Relaxed point defects in Nb2Ti3Si3 (P63/mcm)

Each is one defect in a periodic cell, named by the atoms that it adds and removes. Nearby atoms may have rearranged, and its site needn't be the most stable one. Unless it was free, the lattice is the bulk crystal's, which may come from another functional.

One interstitial He atom (HeNb4Si6Ti6), relaxed in r2SCAN with the lattice free:
17
Lattice="-0.0001 -0.0001 -5.2683 -3.7755 -6.5393 -0.0001 -3.7752 6.5392 0" pbc="T T T"
Si -2.451 -3.894 -4.009
Ti -1.123 -1.593 -4.008
Ti -5.685 0.132 -4.008
Si -3.028 0.132 -4.009
He -0.126 0.133 -4.011
Ti -1.122 1.858 -4.008
Si -2.451 4.159 -4.009
Nb -3.902 -2.047 -2.689
Nb -3.901 2.312 -2.689
Ti -2.925 -4.715 -1.375
Si -1.574 -2.374 -1.375
Si -4.783 0.132 -1.374
Ti -2.08 0.132 -1.375
Si -1.573 2.639 -1.374
Ti -2.925 4.98 -1.375
Nb -3.902 -2.047 -0.06
Nb -3.902 2.312 -0.06
